Relaxed structures: I-42d CaGeN2(101) on P21/c La2Si2O7(001)

2 cells of CaGeN2(101) on 1 of La2Si2O7(001), with [010] along [100]; the film is strained by −0.2% and −1.9% in the plane and +0.7% along its normal. The learned potential PET-MAD placed the film on the substrate, for up to three pairs of terminations. DFT then relaxed up to 6 Å on each side of the interface, with the rest of the substrate held and the rest of the film rigid, and the same atoms of each slab alone.

The interface (20 Ca, 20 Ge, 12 La, 40 N, 42 O and 12 Si atoms), relaxed in r2SCAN+rVV10:
146
Lattice="5.4243 0 0 0 8.7458 0 0 0 56" pbc="T T F"
O 5.419 4.089 7.04
O 2.74 3.845 7.209
La 1.495 5.597 7.29
Si 4.106 4.247 7.939
O 3.914 5.895 8.175
O 1.218 6.728 9.337
O 4.29 3.49 9.372
O 0.071 1.001 9.627
La 4.183 7.782 9.573
O 3.008 1.152 9.96
Si 4.346 2.062 10.144
Si 1.401 6.577 10.943
O 1.389 5.036 11.416
O 2.753 7.328 11.434
O 0.139 7.409 11.579
La 1.412 0.993 11.687
O 4.686 2.287 11.721
O 1.965 2.873 12.858
Si 1.575 4.435 12.921
La 4.201 7.076 13.608
O 2.808 5.109 13.736
O 0.219 4.668 13.802
O 2.728 0.295 13.899
O 0.138 0.736 13.965
La 4.169 2.703 14.092
Si 1.371 0.062 14.779
O 0.981 7.246 14.843
O 3.78 6.428 15.907
La 1.494 5.317 15.963
O 2.77 3.097 16.098
O 1.542 0.685 16.273
O 0.181 3.019 16.355
Si 1.545 2.225 16.779
Si 4.066 6.52 17.49
O 0.006 5.727 17.914
O 4.07 8.061 17.996
O 2.841 5.648 18.171
La 4.117 3.428 18.306
O 1.832 2.318 18.362
O 4.63 1.5 19.426
Si 4.24 8.684 19.49
La 1.442 6.043 20.177
O 0.049 8.01 20.304
O 2.884 8.451 20.37
O 2.803 3.637 20.533
O 5.393 4.078 20.467
La 1.41 1.67 20.66
Si 4.034 4.322 21.338
O 3.635 5.881 21.39
O 0.941 6.624 22.54
La 4.2 7.804 22.534
O 0.112 1.349 22.788
O 2.925 1.298 22.763
O 4.192 3.699 22.829
Si 4.22 2.153 23.311
Si 1.218 6.661 24.131
O 2.685 7.306 24.445
O 0.858 5.208 24.782
O 0.147 7.737 24.778
La 1.761 0.912 24.898
O 4.069 2.063 24.908
O 1.235 2.932 26.146
Si 1.301 4.57 26.21
O 2.786 5.085 26.541
Ca 4.07 7.041 26.57
La 3.793 3.032 27.041
N 2.931 0.555 27.098
O 0.189 5.009 27.352
Ca 0.982 1.263 28.17
N 4.976 7.887 28.699
Ge 3.595 0.352 28.853
N 2 3.333 28.92
Ge 0.834 4.746 29.147
N 4.454 1.938 29.382
N 1.678 6.119 29.898
N 2.196 0.243 30.095
Ge 3.446 3.345 30.117
Ge 0.821 7.71 30.056
N 4.811 4.569 30.254
Ca 3.606 6.495 30.966
Ca 0.757 1.968 31.145
N 2.583 3.36 31.733
N 5.344 8.077 31.65
Ca 3.478 0.698 32.213
Ca 0.87 5.025 32.21
N 4.912 2.429 33.093
N 2.2 6.802 33.093
Ge 3.544 3.676 33.291
Ge 0.832 8.049 33.291
N 1.774 0.805 33.831
N 4.486 5.178 33.831
Ge 0.831 2.305 34.378
Ge 3.543 6.678 34.378
N 2.202 3.549 34.577
N 4.914 7.922 34.577
Ca 3.538 0.93 35.456
Ca 0.826 5.303 35.456
N 5.34 2.422 36.005
N 2.627 6.795 36.005
Ca 3.537 3.931 36.547
Ca 0.825 8.304 36.547
N 2.2 1.307 37.431
N 4.912 5.68 37.431
Ge 0.832 2.554 37.63
Ge 3.544 6.927 37.63
N 1.774 4.056 38.169
N 4.486 8.429 38.169
Ge 3.543 1.183 38.717
Ge 0.831 5.556 38.717
N 4.914 2.427 38.916
N 2.202 6.8 38.916
Ca 3.538 4.181 39.794
Ca 0.826 8.553 39.794
N 2.627 1.299 40.343
N 5.34 5.672 40.343
Ca 0.825 2.809 40.885
Ca 3.537 7.181 40.885
N 4.912 0.184 41.77
N 2.2 4.557 41.77
Ge 3.544 1.432 41.968
Ge 0.832 5.804 41.968
N 4.486 2.934 42.507
N 1.774 7.307 42.507
Ge 0.831 0.06 43.055
Ge 3.543 4.433 43.055
N 2.202 1.305 43.254
N 4.914 5.678 43.254
Ca 0.792 3.013 44.08
Ca 3.577 7.481 44.133
N 5.327 0.314 44.642
N 2.619 4.472 44.698
Ca 0.869 6.105 45.198
Ca 3.51 1.658 45.315
N 2.169 7.908 46.002
Ge 0.79 0.364 46.289
N 4.778 3.415 46.292
Ge 3.488 4.768 46.347
N 4.457 6.275 46.65
N 1.779 1.861 46.87
Ge 0.949 3.415 47.084
Ge 3.482 7.677 47.344
N 4.859 0.219 47.5
N 1.962 4.822 47.494
Ca 0.788 6.834 48.47
Ca 3.265 1.283 48.768
N 2.681 7.899 48.952

The strained slab of I-42d CaGeN2(101) alone (20 Ca, 20 Ge and 40 N atoms), relaxed in r2SCAN+rVV10:
80
Lattice="5.4243 0 0 0 8.7458 0 0 0 34.56" pbc="T T F"
N 2.68 0.188 6.494
Ca 3.267 6.807 6.704
Ca 0.797 1.25 7.016
N 1.965 3.252 7.98
N 4.859 7.868 7.952
Ge 3.484 0.422 8.102
Ge 0.961 4.675 8.364
N 1.792 6.228 8.587
N 4.467 1.818 8.807
Ge 3.505 3.33 9.108
N 4.791 4.683 9.161
Ge 0.788 7.726 9.165
N 2.165 0.192 9.443
Ca 3.52 6.431 10.144
Ca 0.878 2.003 10.252
N 2.634 3.622 10.755
N 5.335 7.771 10.815
Ca 3.585 0.619 11.31
Ca 0.805 5.09 11.376
N 4.923 2.418 12.2
N 2.211 6.791 12.2
Ge 3.555 3.665 12.398
Ge 0.843 8.038 12.398
N 1.785 0.794 12.938
N 4.497 5.167 12.938
Ge 0.842 2.294 13.485
Ge 3.554 6.667 13.485
N 2.213 3.538 13.684
N 4.925 7.911 13.684
Ca 3.549 0.919 14.563
Ca 0.837 5.292 14.563
N 5.351 2.411 15.112
N 2.639 6.783 15.112
Ca 3.548 3.92 15.654
Ca 0.836 8.293 15.654
N 2.211 1.295 16.538
N 4.923 5.668 16.538
Ge 0.843 2.543 16.736
Ge 3.555 6.916 16.736
N 1.785 4.045 17.276
N 4.497 8.418 17.276
Ge 3.554 1.172 17.824
Ge 0.842 5.544 17.824
N 4.925 2.416 18.023
N 2.213 6.789 18.023
Ca 3.549 4.169 18.901
Ca 0.837 8.542 18.901
N 2.639 1.288 19.45
N 5.351 5.661 19.45
Ca 0.836 2.797 19.992
Ca 3.548 7.17 19.992
N 4.923 0.173 20.877
N 2.211 4.546 20.877
Ge 3.555 1.42 21.075
Ge 0.843 5.793 21.075
N 4.497 2.923 21.614
N 1.785 7.295 21.614
Ge 0.842 0.049 22.162
Ge 3.554 4.422 22.162
N 2.213 1.294 22.361
N 4.925 5.666 22.361
Ca 0.803 3.002 23.187
Ca 3.588 7.47 23.24
N 5.338 0.303 23.749
N 2.63 4.461 23.805
Ca 0.88 6.094 24.305
Ca 3.521 1.647 24.422
N 2.18 7.897 25.109
Ge 0.801 0.353 25.396
N 4.789 3.404 25.399
Ge 3.499 4.757 25.454
N 4.468 6.264 25.757
N 1.79 1.849 25.977
Ge 0.96 3.404 26.191
Ge 3.493 7.666 26.451
N 4.87 0.208 26.607
N 1.973 4.811 26.601
Ca 0.799 6.822 27.578
Ca 3.276 1.271 27.875
N 2.692 7.888 28.059

The interface (20 Ca, 20 Ge, 12 La, 40 N, 42 O and 12 Si atoms), relaxed in r2SCAN+rVV10:
146
Lattice="5.4243 0 0 0 8.7458 0 0 0 56" pbc="T T F"
O 3.498 3.251 7.191
La 1.684 2.153 7.729
O 0.544 3.92 7.815
Si 4.408 4.219 8.134
O 4.05 5.777 8.169
O 1.246 6.981 9.339
O 0.098 1.232 9.403
La 4.316 7.543 9.426
O 2.94 1.236 9.636
O 4.152 3.617 9.678
Si 4.285 2.062 10.103
Si 1.471 6.635 10.882
O 1.414 5.079 11.353
O 2.853 7.35 11.386
O 0.222 7.448 11.608
La 1.464 0.928 11.651
O 4.529 1.913 11.689
O 1.965 2.873 12.78
Si 1.575 4.435 12.844
La 4.201 7.076 13.531
O 0.219 4.668 13.724
O 2.808 5.109 13.658
O 2.728 0.295 13.821
O 0.138 0.736 13.887
La 4.169 2.703 14.015
Si 1.371 0.062 14.702
O 0.981 7.246 14.765
O 3.78 6.428 15.83
La 1.494 5.317 15.886
O 2.77 3.097 16.021
O 1.542 0.685 16.195
O 0.181 3.019 16.277
Si 1.545 2.225 16.701
Si 4.066 6.52 17.413
O 0.006 5.727 17.837
O 4.07 8.061 17.919
O 2.841 5.648 18.093
La 4.117 3.428 18.229
O 1.832 2.318 18.284
O 4.63 1.5 19.349
Si 4.24 8.684 19.413
La 1.442 6.043 20.1
O 0.049 8.01 20.227
O 2.884 8.451 20.293
O 5.393 4.078 20.39
O 2.803 3.637 20.456
La 1.41 1.67 20.583
Si 4.034 4.318 21.264
O 3.634 5.879 21.328
O 0.949 6.752 22.508
La 4.186 7.824 22.452
O 2.914 1.3 22.612
O 0.098 1.318 22.702
O 4.209 3.688 22.747
Si 4.203 2.134 23.21
Si 1.243 6.659 24.093
O 2.739 7.248 24.414
O 0.971 5.151 24.62
La 1.788 0.987 24.839
O 3.987 1.993 24.784
O 0.223 7.673 24.903
O 1.03 2.846 25.909
Si 1.361 4.405 26.02
O 2.892 4.716 26.355
La 3.84 6.822 26.63
Ca 4.222 2.897 26.803
N 3.026 0.353 26.999
O 0.306 4.998 27.171
Ca 1.043 8.559 28.059
N 5.036 1.852 28.667
N 2.155 6.476 28.71
Ge 3.684 0.601 28.756
Ge 0.995 5.072 28.957
N 4.605 7.823 29.277
N 1.853 3.621 29.572
Ge 0.946 2.077 29.927
Ge 3.604 6.402 29.914
N 2.284 0.76 29.981
N 4.984 5.184 30.086
Ca 3.72 3.308 30.807
Ca 0.916 7.75 30.997
N 0.045 1.786 31.526
N 2.735 6.336 31.546
Ca 3.634 0.35 32.062
Ca 0.987 4.721 32.056
N 2.338 2.974 32.939
N 5.05 7.346 32.939
Ge 0.97 1.726 33.137
Ge 3.682 6.099 33.137
N 1.911 0.224 33.677
N 4.623 4.597 33.677
Ge 3.681 3.097 34.224
Ge 0.968 7.47 34.224
N 5.052 1.853 34.423
N 2.34 6.226 34.423
Ca 3.675 0.1 35.302
Ca 0.963 4.472 35.302
N 2.765 2.981 35.851
N 0.053 7.353 35.851
Ca 0.963 1.472 36.393
Ca 3.675 5.844 36.393
N 5.05 4.096 37.277
N 2.338 8.469 37.277
Ge 3.682 2.849 37.475
Ge 0.97 7.221 37.475
N 4.623 1.346 38.015
N 1.911 5.719 38.015
Ge 0.968 4.22 38.563
Ge 3.681 8.592 38.563
N 2.34 2.975 38.762
N 5.052 7.348 38.762
Ca 0.963 1.222 39.64
Ca 3.675 5.595 39.64
N 0.053 4.103 40.189
N 2.765 8.476 40.189
Ca 3.675 2.594 40.731
Ca 0.963 6.967 40.731
N 5.05 0.845 41.616
N 2.338 5.218 41.616
Ge 0.97 3.971 41.814
Ge 3.682 8.344 41.814
N 1.911 2.469 42.353
N 4.623 6.841 42.353
Ge 0.968 0.969 42.901
Ge 3.681 5.342 42.901
N 5.052 4.098 43.1
N 2.34 8.471 43.1
Ca 0.93 6.763 43.926
Ca 3.715 2.294 43.979
N 0.04 0.715 44.488
N 2.756 5.303 44.544
Ca 1.007 3.67 45.044
Ca 3.648 8.117 45.161
N 2.307 1.867 45.848
Ge 0.928 0.666 46.135
N 4.916 6.361 46.138
Ge 3.625 5.007 46.193
N 4.594 3.501 46.496
N 1.916 7.915 46.716
Ge 1.086 6.36 46.93
Ge 3.62 2.098 47.19
N 4.997 0.81 47.346
N 2.099 4.953 47.34
Ca 0.926 2.942 48.316
Ca 3.403 8.493 48.614
N 2.819 1.876 48.798

The interface (20 Ca, 20 Ge, 12 La, 40 N, 42 O and 12 Si atoms), relaxed in r2SCAN+rVV10:
146
Lattice="5.4243 0 0 0 8.7458 0 0 0 56" pbc="T T F"
O 5.419 4.089 6.988
O 2.74 3.845 7.157
La 1.495 5.597 7.237
Si 4.106 4.247 7.886
O 3.914 5.895 8.123
O 4.29 3.49 9.319
O 1.218 6.728 9.285
La 4.183 7.782 9.52
O 0.071 1.001 9.574
O 3.008 1.152 9.908
Si 4.346 2.062 10.092
Si 1.401 6.577 10.891
O 1.389 5.036 11.363
O 2.753 7.328 11.381
O 0.139 7.409 11.526
La 1.412 0.993 11.634
O 4.686 2.287 11.668
O 1.965 2.873 12.805
Si 1.575 4.435 12.869
La 4.201 7.076 13.556
O 0.219 4.668 13.749
O 2.808 5.109 13.683
O 2.728 0.295 13.846
O 0.138 0.736 13.912
La 4.169 2.703 14.039
Si 1.371 0.062 14.726
O 0.981 7.246 14.79
La 1.494 5.317 15.91
O 3.78 6.428 15.854
O 2.77 3.097 16.045
O 1.542 0.685 16.22
O 0.181 3.019 16.302
Si 1.545 2.225 16.726
Si 4.066 6.52 17.437
O 0.006 5.727 17.861
O 4.07 8.061 17.944
O 2.841 5.648 18.118
O 1.832 2.318 18.309
La 4.117 3.428 18.253
O 4.63 1.5 19.373
Si 4.24 8.684 19.437
La 1.442 6.043 20.124
O 0.049 8.01 20.251
O 2.884 8.451 20.317
O 5.393 4.078 20.414
O 2.803 3.637 20.48
La 1.41 1.67 20.608
Si 4.04 4.328 21.267
O 3.774 5.907 21.254
O 1.471 6.786 22.478
La 3.974 7.804 22.507
O 5.233 1.257 22.632
O 2.631 1.445 22.814
O 4.159 3.729 22.771
Si 4.009 2.184 23.242
Si 1.425 6.732 24.088
O 5.419 7.384 24.53
O 1.833 5.258 24.674
O 2.571 7.761 24.677
La 1.004 0.969 24.844
O 4.235 2.123 24.831
O 1.583 2.988 26.089
Si 1.452 4.625 26.129
O 5.386 5.118 26.473
Ca 4.095 7.096 26.542
La 4.373 3.088 26.983
N 5.235 0.647 27.064
O 2.552 5.107 27.267
Ca 1.761 1.348 28.127
N 3.19 7.974 28.651
Ge 4.572 0.439 28.812
N 0.743 3.417 28.86
Ge 1.905 4.836 29.075
N 3.711 2.022 29.344
N 1.056 6.208 29.825
Ge 1.919 7.794 30.004
N 0.545 0.327 30.054
Ge 4.718 3.438 30.058
N 3.353 4.665 30.181
Ca 4.562 6.58 30.911
Ca 1.978 2.059 31.094
N 2.822 8.152 31.598
N 0.155 3.461 31.675
Ca 1.873 5.12 32.148
Ca 4.681 0.783 32.159
N 3.251 2.518 33.037
N 0.539 6.89 33.037
Ge 4.619 3.765 33.235
Ge 1.907 8.137 33.235
N 0.966 0.894 33.775
N 3.678 5.267 33.775
Ge 1.908 2.394 34.323
Ge 4.621 6.766 34.323
N 0.537 3.638 34.522
N 3.249 8.011 34.522
Ca 4.626 1.018 35.4
Ca 1.914 5.391 35.4
N 2.824 2.51 35.949
N 0.112 6.883 35.949
Ca 4.626 4.019 36.491
Ca 1.914 8.392 36.491
N 0.539 1.395 37.376
N 3.251 5.768 37.376
Ge 1.907 2.642 37.574
Ge 4.619 7.015 37.574
N 0.966 4.145 38.113
N 3.678 8.518 38.113
Ge 4.621 1.271 38.661
Ge 1.908 5.644 38.661
N 3.249 2.515 38.86
N 0.537 6.888 38.86
Ca 4.626 4.269 39.738
Ca 1.914 8.642 39.738
N 0.112 1.388 40.287
N 2.824 5.761 40.287
Ca 1.914 2.897 40.83
Ca 4.626 7.27 40.83
N 3.251 0.273 41.714
N 0.539 4.646 41.714
Ge 4.619 1.52 41.912
Ge 1.907 5.893 41.912
N 3.678 3.022 42.451
N 0.966 7.395 42.451
Ge 1.908 0.149 42.999
Ge 4.621 4.522 42.999
N 0.537 1.393 43.198
N 3.249 5.766 43.198
Ca 1.93 3.155 43.982
Ca 4.591 7.543 44.067
N 2.829 0.298 44.615
N 0.14 4.636 44.619
Ca 1.872 6.245 45.149
Ca 4.65 1.689 45.337
N 0.417 8.06 45.959
N 3.353 3.551 46.063
Ge 1.914 0.364 46.221
Ge 4.661 4.876 46.258
N 3.697 6.354 46.68
N 1.013 1.924 46.795
Ge 1.808 3.498 46.936
N 0.765 4.86 47.392
Ge 4.617 7.826 47.427
N 3.062 0.137 47.647
Ca 1.951 6.605 48.429
N 0.167 7.885 48.944
Ca 1.268 0.994 49.002

The strained slab of I-42d CaGeN2(101) alone (20 Ca, 20 Ge and 40 N atoms), relaxed in r2SCAN+rVV10:
80
Lattice="5.4243 0 0 0 8.7458 0 0 0 35.84" pbc="T T F"
N 0.055 0.277 7.081
Ca 4.898 6.896 7.289
Ca 1.935 1.34 7.611
N 3.309 7.947 8.547
N 0.763 3.344 8.565
Ge 4.677 0.507 8.691
Ge 1.769 4.762 8.958
N 0.943 6.319 9.175
N 3.693 1.901 9.396
Ge 4.652 3.414 9.7
N 3.358 4.761 9.765
Ge 1.95 7.813 9.757
N 0.578 0.286 10.028
Ca 4.638 6.513 10.733
Ca 1.861 2.095 10.843
N 0.102 3.71 11.344
N 2.827 7.856 11.407
Ca 4.578 0.703 11.899
Ca 1.932 5.176 11.969
N 3.239 2.503 12.791
N 0.526 6.876 12.791
Ge 4.607 3.751 12.989
Ge 1.895 8.123 12.989
N 0.953 0.88 13.529
N 3.665 5.253 13.529
Ge 1.896 2.379 14.076
Ge 4.608 6.752 14.076
N 0.525 3.624 14.275
N 3.237 7.997 14.275
Ca 4.614 1.004 15.153
Ca 1.901 5.377 15.153
N 2.812 2.496 15.703
N 0.099 6.869 15.703
Ca 4.614 4.005 16.245
Ca 1.902 8.378 16.245
N 0.526 1.381 17.129
N 3.239 5.754 17.129
Ge 1.895 2.628 17.327
Ge 4.607 7.001 17.327
N 0.953 4.13 17.867
N 3.665 8.503 17.867
Ge 4.608 1.257 18.415
Ge 1.896 5.63 18.415
N 3.237 2.501 18.613
N 0.525 6.874 18.613
Ca 4.614 4.255 19.492
Ca 1.901 8.628 19.492
N 0.099 1.374 20.041
N 2.812 5.747 20.041
Ca 1.902 2.883 20.583
Ca 4.614 7.256 20.583
N 3.239 0.259 21.468
N 0.526 4.631 21.468
Ge 4.607 1.506 21.666
Ge 1.895 5.879 21.666
N 3.665 3.008 22.205
N 0.953 7.381 22.205
Ge 1.896 0.135 22.753
Ge 4.608 4.508 22.753
N 0.525 1.379 22.952
N 3.237 5.752 22.952
Ca 1.918 3.14 23.736
Ca 4.578 7.529 23.82
N 2.816 0.284 24.369
N 0.127 4.622 24.373
Ca 1.86 6.231 24.903
Ca 4.638 1.675 25.09
N 0.405 8.046 25.713
N 3.34 3.537 25.817
Ge 1.901 0.349 25.975
Ge 4.649 4.862 26.011
N 3.684 6.34 26.433
N 1 1.91 26.549
Ge 1.795 3.484 26.69
N 0.753 4.846 27.145
Ge 4.605 7.812 27.18
N 3.05 0.123 27.401
Ca 1.939 6.59 28.182
N 0.155 7.871 28.697
Ca 1.255 0.98 28.756
